Relaxed structures from a DFT study of gaseous Rh(PF3)4; name: tetrakis(trifluorophosphine)rhodium

They can include metastable forms and fragments. An ion may have rearranged or come apart. Learned potentials proposed many of the starting structures.

The neutral form of Rh(PF3)4 (12 F, 4 P and 1 Rh atoms, doublet), relaxed in ωB97X-D3(BJ):
17
pbc="F F F"
Rh -0.072 0.035 -0.037
F 0.385 1.633 -2.856
P 0.285 0.213 -2.213
F 1.581 -0.4 -2.832
F -0.747 -0.416 -3.203
F 1.075 -2.951 -0.651
P -0.035 -2.164 0.118
F 0.169 -2.802 1.531
F -1.26 -3.026 -0.331
F -2.392 1.825 1.412
P -1.69 0.429 1.422
F -1.387 0.346 2.951
F -2.968 -0.47 1.402
F 2.858 1.423 0.161
P 1.376 1.553 0.643
F 1.177 3.068 0.31
F 1.647 1.703 2.175

The cation of Rh(PF3)4 (12 F, 4 P and 1 Rh atoms, charge +1, singlet), relaxed in ωB97X-D3(BJ):
17
pbc="F F F"
Rh -0.003 0.003 0
F 1.214 1.269 -2.745
P 0.928 -0.077 -2.052
F 2.287 -0.782 -2.181
F 0.104 -0.79 -3.139
F 0.107 -3.035 -1.172
P -0.706 -2.125 -0.231
F -0.713 -2.975 1.053
F -2.134 -2.343 -0.754
F -1.754 1.549 2.243
P -1.136 0.172 1.941
F -0.365 -0.114 3.237
F -2.368 -0.738 2.111
F 2.362 2.204 -0.147
P 0.912 2.034 0.342
F 0.221 3.241 -0.309
F 1.044 2.508 1.802

The anion of Rh(PF3)4 (12 F, 4 P and 1 Rh atoms, charge -1, singlet), relaxed in ωB97X-D3(BJ):
17
pbc="F F F"
Rh 0.001 -0.001 0.002
F -2.53 -1.834 1.03
P -1.163 -1.129 1.436
F -0.566 -2.402 2.179
F -1.742 -0.456 2.756
F -0.561 2.573 1.976
P 0.15 2.06 0.649
F 1.555 2.731 0.975
F -0.369 3.258 -0.259
F 2.527 -1.461 -1.518
P 1.987 -0.847 -0.153
F 2.441 -2.08 0.743
F 3.288 0.021 0.133
F -1.543 1.224 -2.633
P -0.972 -0.083 -1.93
F -0.218 -0.62 -3.223
F -2.284 -0.951 -2.163
